Relaxed structures from a DFT study of the Si vacancy at the Si core of the Frank partial of vacancy type in SiC (P63mc)

They can include metastable forms and reference structures, such as a clean host or a free molecule. Learned potentials proposed many of the starting structures, and made any amorphous part.

The defect in the dipole's cell (C360Si359, charge -1, net moment 1 μB), relaxed in r2SCAN:
719
Lattice="15.9459 -19.0004 0.0069 16.0182 19.0004 0.1043 0 0 12.3107" pbc="T T T"
C 15.934 -9.076 0.033
C 14.192 -6.493 0.05
Si 21.266 -10.879 0.05
C 21.253 -8.99 0.06
Si 19.473 -8.43 0.053
Si 24.797 -8.025 0.079
C 19.48 -6.543 0.074
C 24.795 -6.153 0.085
Si 15.978 -5.931 0.068
Si 21.236 -5.857 0.081
Si 26.513 -5.246 0.083
C 16.025 -4.061 0.101
C 21.251 -3.995 0.1
C 10.706 -3.714 0.065
Si 17.79 -3.437 0.106
Si 12.545 -3.34 0.1
Si 22.988 -3.298 0.083
C 26.478 -3.318 0.082
C 17.862 -1.565 0.134
Si 16.126 -0.934 0.147
Si 21.357 -0.9 0.142
C 8.99 2.866 0.12
C 19.489 3.424 0.123
Si 21.244 3.995 0.101
Si 16.032 4.058 0.134
C 10.69 5.61 0.115
Si 7.12 5.752 0.069
C 16.01 5.933 0.109
Si 12.459 6.381 0.114
Si 17.773 6.571 0.096
C 7.129 7.66 0.07
C 12.468 8.261 0.096
Si 10.66 8.694 0.091
Si 15.992 9.081 0.086
C 10.662 10.577 0.078
C 12.687 -1.513 0.179
Si 10.978 -0.871 0.23
C 16.116 0.931 0.167
Si 14.385 1.551 0.191
Si 19.552 1.554 0.191
C 14.291 3.412 0.151
Si 10.734 3.75 0.15
C 11.043 0.918 0.287
C 21.304 0.934 0.264
Si 9.223 1.024 0.396
Si 6.356 0.228 1.227
C 7.998 -3.324 1.408
Si 4.457 -2.309 1.425
C 4.495 -0.359 1.354
Si 0.781 0.325 1.448
C 16.787 -16.753 1.479
C 18.621 -14.199 1.525
C 13.229 -14.046 1.506
Si 15.028 -13.492 1.521
C 15.039 -11.573 1.547
C 9.73 -11.117 1.515
Si 13.279 -10.836 1.54
C 7.942 -8.402 1.498
Si 11.509 -8.159 1.539
C 6.164 -5.682 1.477
Si 7.969 -5.233 1.462
C 2.629 -2.904 1.457
C 25.059 0.623 1.48
C 6.352 2.287 1.483
Si 2.667 2.877 1.476
Si 23.875 3.778 1.503
Si 20.408 -13.515 1.552
C 20.403 -11.584 1.58
Si 18.609 -10.993 1.566
C 18.599 -9.093 1.585
C 13.262 -8.941 1.557
C 23.925 -8.735 1.614
Si 16.829 -8.456 1.579
Si 22.12 -8.291 1.605
C 16.842 -6.567 1.604
C 22.119 -6.421 1.62
C 11.516 -6.275 1.556
Si 18.609 -5.933 1.616
Si 13.335 -5.837 1.59
Si 23.864 -5.675 1.623
C 18.642 -4.062 1.64
C 13.393 -3.987 1.634
C 23.839 -3.848 1.631
Si 15.178 -3.419 1.645
Si 20.394 -3.398 1.642
Si 9.816 -3.015 1.608
Si 25.484 -2.911 1.619
C 29.093 -2.913 1.607
Si 24.181 -1.028 1.618
C 30.871 -0.302 1.579
Si 27.078 0.583 1.58
C 27.363 2.519 1.552
Si 29.184 3.02 1.583
Si 8.04 3.311 1.633
C 22.075 3.396 1.639
C 8.031 5.223 1.62
C 23.931 5.632 1.562
C 18.64 5.933 1.636
Si 25.747 5.978 1.595
Si 9.778 6.105 1.646
Si 15.126 6.54 1.647
Si 20.419 6.502 1.62
C 9.798 7.99 1.631
Si 7.983 8.386 1.612
C 15.122 8.427 1.629
C 20.419 8.385 1.609
Si 23.994 8.702 1.602
Si 13.327 8.951 1.631
Si 18.657 9.074 1.616
C 13.315 10.853 1.617
C 18.641 10.973 1.605
Si 11.506 11.321 1.618
Si 22.202 11.404 1.598
Si 16.858 11.634 1.608
C 11.486 13.241 1.619
C 16.841 13.556 1.596
Si 13.209 14.107 1.607
Si 18.639 14.171 1.584
Si 14.958 16.761 1.584
C 15.272 -1.554 1.687
C 20.473 -1.543 1.661
Si 13.547 -0.916 1.715
Si 18.719 -0.933 1.673
C 13.567 0.927 1.745
C 18.672 0.929 1.702
Si 16.948 1.563 1.701
C 11.679 3.323 1.701
C 16.89 3.441 1.674
Si 13.41 3.993 1.687
Si 18.639 4.057 1.66
C 13.371 5.846 1.656
C 9.949 -1.182 1.798
Si 11.828 1.508 1.801
Si 22.223 1.571 1.825
C 8.764 -0.07 2.046
C 24.143 1.541 2.32
C 7.283 -0.563 2.612
Si 7.18 -2.515 2.902
Si 3.567 0.305 2.926
C 24.65 2.863 2.947
C 14.053 -16.685 3.012
Si 15.881 -16.097 3.021
Si 12.359 -13.332 3.049
Si 8.844 -7.864 3.037
C 8.83 -5.961 3.018
Si 5.313 -4.954 3.01
C 5.346 -3.008 2.973
C 1.721 -0.325 2.969
C 3.591 2.238 3.006
Si 5.407 2.909 3.03
C 15.918 -14.171 3.053
Si 17.715 -13.554 3.067
C 17.719 -11.635 3.097
C 12.369 -11.41 3.07
Si 15.942 -10.969 3.089
Si 21.267 -10.876 3.127
Si 10.628 -10.592 3.06
C 15.935 -9.074 3.109
C 21.255 -8.986 3.137
C 10.596 -8.695 3.071
Si 14.175 -8.373 3.101
Si 19.475 -8.427 3.131
C 14.193 -6.494 3.127
Si 15.979 -5.931 3.145
Si 10.658 -5.58 3.094
C 10.706 -3.714 3.143
Si 28.128 -2.301 3.147
C 27.981 -0.233 3.141
Si 29.938 0.372 3.123
Si 26.5 3.247 3.076
C 5.386 4.875 3.083
C 26.565 5.186 3.134
Si 7.12 5.753 3.146
Si 23.081 6.286 3.123
C 7.129 7.661 3.147
C 23.08 8.174 3.14
Si 21.326 8.939 3.147
C 21.305 10.835 3.139
Si 19.54 11.58 3.141
C 14.146 13.504 3.141
C 19.529 13.502 3.125
Si 15.927 14.192 3.132
C 15.902 16.12 3.117
Si 17.726 16.75 3.098
Si 24.796 -8.016 3.155
C 19.483 -6.538 3.152
C 24.795 -6.141 3.16
Si 21.239 -5.845 3.161
Si 26.504 -5.216 3.165
C 16.026 -4.06 3.178
C 21.256 -3.979 3.179
Si 17.791 -3.435 3.184
Si 12.545 -3.34 3.177
Si 22.991 -3.259 3.177
C 26.46 -3.277 3.169
C 17.866 -1.563 3.213
C 23.128 -1.361 3.164
Si 16.129 -0.934 3.226
Si 21.327 -0.895 3.194
C 21.235 0.925 3.241
Si 19.522 1.557 3.234
C 8.99 2.866 3.197
C 14.293 3.412 3.23
C 19.482 3.425 3.198
Si 10.734 3.75 3.228
Si 21.243 3.986 3.186
Si 16.033 4.057 3.214
C 10.689 5.61 3.192
C 21.274 5.845 3.162
C 16.01 5.932 3.189
Si 12.458 6.382 3.192
Si 17.773 6.569 3.176
C 12.466 8.262 3.174
C 17.768 8.463 3.159
Si 10.658 8.696 3.168
Si 15.992 9.081 3.164
C 10.659 10.58 3.155
C 15.973 10.985 3.15
Si 14.173 11.563 3.152
C 12.688 -1.513 3.256
Si 10.979 -0.871 3.308
C 16.125 0.932 3.251
Si 14.39 1.551 3.274
C 11.042 0.918 3.366
Si 9.223 1.024 3.474
Si 6.356 0.229 4.304
C 4.495 -0.358 4.43
Si 7.969 -5.233 4.539
C 7.997 -3.324 4.486
C 2.629 -2.903 4.533
Si 4.457 -2.309 4.502
Si 0.795 0.326 4.518
C 16.792 -16.75 4.556
C 18.623 -14.198 4.602
C 13.246 -14.028 4.584
Si 15.038 -13.481 4.595
Si 20.41 -13.514 4.629
C 15.044 -11.566 4.622
C 9.722 -11.137 4.593
Si 18.609 -10.993 4.642
Si 13.278 -10.839 4.613
C 13.262 -8.943 4.63
C 7.943 -8.405 4.574
Si 11.51 -8.161 4.614
C 11.516 -6.275 4.632
C 6.164 -5.683 4.555
C 30.905 -0.3 4.643
C 6.352 2.287 4.56
C 27.422 2.569 4.624
Si 2.67 2.88 4.553
Si 23.879 3.629 4.576
C 23.938 5.536 4.634
C 20.404 -11.583 4.656
C 18.598 -9.093 4.661
C 23.925 -8.734 4.688
Si 16.829 -8.456 4.656
Si 22.122 -8.286 4.681
C 16.842 -6.567 4.68
C 22.124 -6.414 4.697
Si 18.608 -5.932 4.693
Si 13.335 -5.838 4.667
Si 23.873 -5.657 4.697
C 18.641 -4.061 4.718
C 13.394 -3.987 4.712
C 23.854 -3.823 4.708
Si 15.178 -3.419 4.722
Si 20.393 -3.394 4.723
Si 9.815 -3.015 4.685
C 29.109 -2.919 4.673
Si 25.465 -2.808 4.713
C 20.481 -1.533 4.749
Si 29.218 3.047 4.653
Si 8.04 3.311 4.71
C 22.085 3.302 4.705
Si 18.645 4.051 4.741
C 8.031 5.223 4.697
C 13.371 5.846 4.734
C 18.641 5.928 4.717
Si 25.738 5.949 4.672
Si 9.778 6.105 4.723
Si 15.126 6.54 4.725
Si 20.42 6.493 4.701
C 9.797 7.99 4.708
Si 7.983 8.386 4.688
C 15.121 8.427 4.707
C 20.418 8.379 4.688
Si 23.994 8.697 4.678
Si 13.327 8.952 4.708
Si 18.657 9.072 4.694
C 13.316 10.853 4.693
C 18.642 10.972 4.683
Si 11.507 11.322 4.69
Si 22.203 11.403 4.676
Si 16.859 11.634 4.685
C 11.492 13.241 4.684
C 16.842 13.557 4.672
Si 13.214 14.105 4.678
Si 18.639 14.171 4.661
Si 14.972 16.762 4.655
C 15.273 -1.555 4.764
Si 13.547 -0.916 4.793
Si 18.726 -0.934 4.756
Si 24.008 -0.841 4.781
Si 27.274 0.627 4.772
C 13.567 0.926 4.823
C 18.71 0.929 4.79
Si 22.17 1.426 4.77
Si 16.968 1.561 4.787
C 11.679 3.323 4.778
C 16.896 3.439 4.755
Si 13.411 3.993 4.765
C 9.948 -1.182 4.876
Si 11.828 1.508 4.879
C 8.763 -0.07 5.123
C 7.283 -0.563 5.689
Si 25.054 0.969 5.821
Si 7.18 -2.515 5.98
C 1.726 -0.323 6.047
Si 3.569 0.305 6.004
C 14.064 -16.686 6.093
Si 15.886 -16.094 6.102
C 15.922 -14.168 6.13
Si 17.718 -13.553 6.145
Si 12.378 -13.315 6.125
C 12.377 -11.399 6.15
Si 10.629 -10.594 6.133
C 10.596 -8.696 6.144
Si 8.845 -7.864 6.112
C 8.83 -5.961 6.095
Si 5.312 -4.954 6.087
C 5.346 -3.007 6.051
C 3.593 2.239 6.084
Si 5.408 2.91 6.108
C 24.728 2.876 6.077
C 17.72 -11.634 6.174
Si 15.943 -10.968 6.167
Si 21.267 -10.878 6.203
C 15.936 -9.074 6.187
C 21.253 -8.989 6.211
Si 14.176 -8.373 6.177
Si 19.472 -8.431 6.207
Si 24.798 -8.021 6.226
C 14.192 -6.494 6.203
C 19.476 -6.546 6.229
C 24.8 -6.149 6.229
Si 15.978 -5.932 6.222
Si 21.23 -5.86 6.238
Si 10.658 -5.58 6.17
Si 26.514 -5.222 6.223
C 10.706 -3.714 6.22
C 26.488 -3.287 6.225
Si 28.18 -2.313 6.222
C 28.182 -0.272 6.226
Si 30.011 0.356 6.201
Si 26.561 3.294 6.173
C 5.387 4.875 6.16
C 26.594 5.214 6.216
Si 7.12 5.752 6.223
C 21.283 5.819 6.231
Si 23.087 6.269 6.181
C 7.129 7.661 6.224
C 23.081 8.164 6.208
C 17.767 8.461 6.236
Si 10.66 8.695 6.245
Si 21.327 8.936 6.221
Si 15.992 9.08 6.241
C 10.662 10.577 6.229
C 21.306 10.833 6.216
C 15.974 10.984 6.228
Si 14.174 11.562 6.228
Si 19.54 11.579 6.218
C 14.147 13.502 6.217
C 19.529 13.502 6.203
Si 15.929 14.192 6.21
C 15.907 16.12 6.194
Si 17.73 16.752 6.176
C 16.025 -4.061 6.256
C 21.237 -4.002 6.258
Si 17.79 -3.436 6.262
Si 12.546 -3.34 6.255
Si 22.973 -3.315 6.251
C 17.866 -1.564 6.293
C 12.688 -1.514 6.334
C 23.078 -1.459 6.294
Si 16.129 -0.936 6.304
Si 21.329 -0.918 6.316
C 16.128 0.93 6.327
Si 19.582 1.548 6.331
Si 14.392 1.551 6.349
C 8.99 2.866 6.275
C 14.294 3.411 6.307
C 19.499 3.414 6.279
Si 10.734 3.75 6.305
Si 21.266 3.948 6.251
Si 16.034 4.056 6.292
C 10.689 5.61 6.269
C 16.01 5.931 6.266
Si 12.458 6.382 6.269
Si 17.773 6.567 6.253
C 12.467 8.261 6.251
Si 10.979 -0.871 6.385
C 11.043 0.918 6.443
C 21.338 0.915 6.382
Si 9.223 1.024 6.551
Si 6.355 0.229 7.382
C 4.494 -0.358 7.51
C 16.796 -16.75 7.636
C 7.943 -8.404 7.648
C 6.164 -5.682 7.632
Si 7.969 -5.233 7.616
C 7.997 -3.324 7.563
C 2.629 -2.903 7.612
Si 4.457 -2.308 7.581
Si 0.807 0.325 7.606
C 25.393 0.355 7.59
C 6.352 2.287 7.638
Si 2.671 2.88 7.632
C 18.624 -14.197 7.68
C 13.24 -14.042 7.661
Si 15.035 -13.489 7.672
Si 20.41 -13.514 7.707
C 15.043 -11.571 7.699
C 20.404 -11.584 7.733
C 9.728 -11.122 7.672
Si 18.609 -10.994 7.721
Si 13.283 -10.831 7.691
C 18.598 -9.095 7.74
C 13.264 -8.938 7.708
Si 16.828 -8.457 7.734
Si 11.511 -8.159 7.689
C 11.516 -6.274 7.709
Si 13.336 -5.838 7.744
Si 24.216 -1.12 7.746
C 30.934 -0.302 7.738
Si 27.27 0.493 7.728
C 27.393 2.502 7.72
Si 29.204 3.021 7.739
Si 23.904 3.703 7.66
C 23.947 5.58 7.701
Si 23.995 8.699 7.749
Si 18.639 14.172 7.739
Si 14.983 16.759 7.738
C 23.926 -8.738 7.765
Si 22.117 -8.301 7.759
C 16.84 -6.569 7.759
C 22.113 -6.437 7.774
Si 18.606 -5.936 7.771
Si 23.863 -5.711 7.775
C 18.637 -4.065 7.797
C 13.394 -3.987 7.789
C 23.836 -3.904 7.781
Si 15.178 -3.42 7.8
Si 20.386 -3.403 7.803
Si 9.815 -3.015 7.763
Si 25.486 -2.976 7.774
C 29.122 -2.931 7.758
C 15.273 -1.555 7.842
C 20.462 -1.544 7.844
Si 18.718 -0.936 7.84
Si 8.039 3.311 7.788
C 22.108 3.329 7.8
C 16.899 3.438 7.831
Si 13.411 3.992 7.842
Si 18.649 4.048 7.816
C 8.031 5.223 7.775
C 13.371 5.845 7.811
C 18.644 5.926 7.791
Si 25.754 5.973 7.75
Si 9.778 6.104 7.801
Si 15.126 6.539 7.802
Si 20.424 6.489 7.768
C 9.799 7.989 7.786
Si 7.984 8.384 7.765
C 15.122 8.426 7.784
C 20.42 8.376 7.761
Si 13.329 8.95 7.786
Si 18.658 9.07 7.77
C 13.317 10.851 7.771
C 18.643 10.971 7.76
Si 11.508 11.317 7.765
Si 22.203 11.404 7.752
Si 16.859 11.634 7.763
C 11.492 13.235 7.758
C 16.841 13.557 7.751
Si 13.219 14.098 7.757
Si 13.547 -0.916 7.87
C 13.569 0.926 7.9
C 18.709 0.926 7.863
Si 16.97 1.561 7.86
C 11.679 3.323 7.856
C 9.948 -1.182 7.953
Si 11.829 1.508 7.956
Si 22.204 1.481 7.978
C 8.763 -0.071 8.2
C 7.282 -0.563 8.767
Si 24.511 1.238 8.979
C 5.345 -3.007 9.129
Si 7.18 -2.515 9.058
C 1.728 -0.324 9.134
Si 3.57 0.305 9.087
C 14.057 -16.694 9.174
Si 15.882 -16.098 9.179
C 15.919 -14.172 9.208
Si 17.716 -13.555 9.223
Si 12.385 -13.306 9.202
C 12.385 -11.39 9.226
Si 15.943 -10.971 9.245
Si 10.635 -10.583 9.211
C 10.598 -8.689 9.222
Si 8.845 -7.863 9.189
C 8.83 -5.96 9.171
Si 10.658 -5.58 9.248
Si 5.312 -4.953 9.165
C 3.592 2.238 9.163
Si 5.407 2.91 9.187
C 24.721 3.066 9.204
C 5.386 4.875 9.239
C 17.719 -11.636 9.253
Si 21.266 -10.881 9.282
C 15.935 -9.075 9.266
C 21.252 -8.994 9.292
Si 14.176 -8.371 9.255
Si 19.472 -8.432 9.286
Si 24.8 -8.033 9.309
C 14.192 -6.493 9.281
C 19.477 -6.546 9.307
C 24.801 -6.166 9.314
Si 15.978 -5.931 9.3
Si 21.232 -5.862 9.315
Si 26.52 -5.252 9.31
C 16.025 -4.061 9.335
C 21.245 -3.999 9.335
C 10.706 -3.714 9.298
Si 17.788 -3.436 9.341
Si 12.545 -3.34 9.332
Si 22.986 -3.32 9.315
C 26.493 -3.325 9.311
Si 28.169 -2.328 9.294
C 23.145 -1.431 9.308
C 28.119 -0.278 9.277
Si 29.987 0.353 9.274
Si 26.558 3.307 9.256
Si 21.261 3.974 9.333
C 26.608 5.234 9.29
C 10.689 5.609 9.347
Si 7.12 5.752 9.302
C 21.28 5.837 9.307
C 16.011 5.931 9.342
Si 23.083 6.298 9.256
Si 12.459 6.38 9.347
Si 17.774 6.568 9.328
C 7.13 7.66 9.302
C 23.08 8.181 9.283
C 12.469 8.259 9.329
C 17.769 8.461 9.312
Si 10.662 8.691 9.322
Si 21.325 8.941 9.295
Si 15.993 9.08 9.318
C 10.665 10.573 9.308
C 21.305 10.836 9.292
C 15.974 10.984 9.306
Si 14.173 11.56 9.308
Si 19.539 11.581 9.295
C 14.146 13.5 9.3
C 19.528 13.503 9.281
Si 15.928 14.191 9.29
C 15.907 16.119 9.279
Si 17.73 16.751 9.258
C 17.861 -1.564 9.375
C 12.687 -1.514 9.411
Si 16.127 -0.935 9.384
Si 21.352 -0.916 9.377
C 16.131 0.931 9.404
Si 19.55 1.546 9.415
Si 14.393 1.551 9.426
C 8.989 2.866 9.352
C 14.294 3.411 9.384
C 19.498 3.417 9.357
Si 10.734 3.75 9.383
Si 16.035 4.056 9.367
Si 10.978 -0.871 9.462
C 11.041 0.918 9.519
C 21.282 0.912 9.481
Si 9.222 1.024 9.628
Si 6.356 0.229 10.461
C 7.997 -3.324 10.641
C 4.495 -0.359 10.589
C 25.274 0.441 10.599
C 16.788 -16.753 10.715
C 13.237 -14.042 10.738
C 9.732 -11.108 10.748
C 7.943 -8.399 10.727
C 6.164 -5.682 10.71
Si 7.969 -5.233 10.694
C 2.629 -2.903 10.692
Si 4.457 -2.309 10.66
Si 0.789 0.323 10.685
C 6.352 2.287 10.716
Si 2.667 2.878 10.71
Si 23.885 3.792 10.75
C 18.621 -14.199 10.759
Si 15.033 -13.491 10.751
Si 20.408 -13.515 10.786
C 15.043 -11.572 10.778
C 20.403 -11.585 10.813
Si 18.608 -10.995 10.799
Si 13.285 -10.828 10.769
C 18.598 -9.095 10.819
C 13.264 -8.935 10.787
C 23.925 -8.74 10.846
Si 16.828 -8.457 10.812
Si 22.118 -8.3 10.837
Si 11.51 -8.157 10.769
C 16.841 -6.568 10.837
C 11.516 -6.273 10.787
Si 18.608 -5.935 10.849
Si 13.335 -5.838 10.823
Si 9.816 -3.016 10.841
Si 25.488 -2.966 10.85
C 29.107 -2.927 10.84
Si 24.216 -1.099 10.809
C 30.894 -0.306 10.819
Si 27.187 0.524 10.762
C 27.376 2.512 10.796
Si 29.192 3.02 10.815
C 23.937 5.64 10.79
Si 25.758 5.992 10.826
Si 20.419 6.502 10.846
Si 7.984 8.382 10.845
C 20.419 8.386 10.838
Si 23.995 8.706 10.828
Si 18.657 9.074 10.847
C 13.318 10.849 10.85
C 18.641 10.974 10.837
Si 11.509 11.312 10.848
Si 22.202 11.405 10.83
Si 16.858 11.634 10.841
C 11.492 13.228 10.847
C 16.84 13.557 10.831
Si 13.214 14.098 10.839
Si 18.638 14.171 10.818
Si 14.969 16.757 10.819
C 22.116 -6.434 10.852
Si 23.863 -5.703 10.852
C 18.642 -4.063 10.874
C 13.393 -3.987 10.867
C 23.838 -3.888 10.856
Si 15.177 -3.419 10.878
Si 20.393 -3.399 10.88
C 15.269 -1.555 10.919
C 20.484 -1.539 10.912
Si 13.545 -0.916 10.948
Si 18.728 -0.935 10.914
Si 16.964 1.562 10.943
Si 8.04 3.311 10.866
C 11.678 3.323 10.933
C 16.895 3.439 10.908
C 22.096 3.361 10.878
Si 13.41 3.993 10.919
Si 18.644 4.052 10.892
C 8.031 5.223 10.853
C 13.372 5.845 10.889
C 18.642 5.93 10.868
Si 9.779 6.104 10.879
Si 15.127 6.539 10.879
C 9.799 7.989 10.864
C 15.123 8.426 10.862
Si 13.329 8.949 10.864
C 9.949 -1.182 11.031
C 13.565 0.927 10.974
C 18.703 0.929 10.953
Si 11.827 1.508 11.032
Si 22.181 1.513 11.053
C 8.764 -0.071 11.278
C 7.284 -0.563 11.845
Si 24.466 1.294 12.039
Si 7.18 -2.515 12.136
Si 5.313 -4.954 12.243
C 5.346 -3.008 12.207
C 1.718 -0.325 12.21
Si 3.566 0.304 12.163
C 3.591 2.237 12.24
C 14.041 -16.693 12.251
Si 15.873 -16.101 12.257
C 15.914 -14.174 12.287
Si 17.713 -13.556 12.301
Si 12.382 -13.304 12.279
C 17.717 -11.636 12.331
C 12.385 -11.39 12.303
Si 15.941 -10.972 12.324
Si 10.635 -10.582 12.292
C 10.598 -8.688 12.302
Si 14.175 -8.373 12.335
Si 8.844 -7.863 12.269
C 8.83 -5.96 12.25
Si 10.658 -5.58 12.327
Si 5.407 2.909 12.264
C 24.708 3.109 12.255
Si 26.543 3.323 12.325
C 5.386 4.874 12.317
Si 23.075 6.317 12.346
Si 17.725 16.75 12.335
Si 28.138 -2.317 12.375
C 23.149 -1.41 12.383
C 27.992 -0.265 12.358
Si 29.933 0.358 12.355
C 26.605 5.244 12.365
C 21.273 5.854 12.385
C 23.078 8.194 12.366
C 17.769 8.464 12.391
Si 21.323 8.946 12.376
C 21.304 10.839 12.371
C 15.973 10.985 12.384
Si 14.172 11.562 12.387
Si 19.539 11.582 12.373
C 14.143 13.503 12.38
C 19.528 13.503 12.359
Si 15.926 14.192 12.369
C 15.9 16.12 12.357
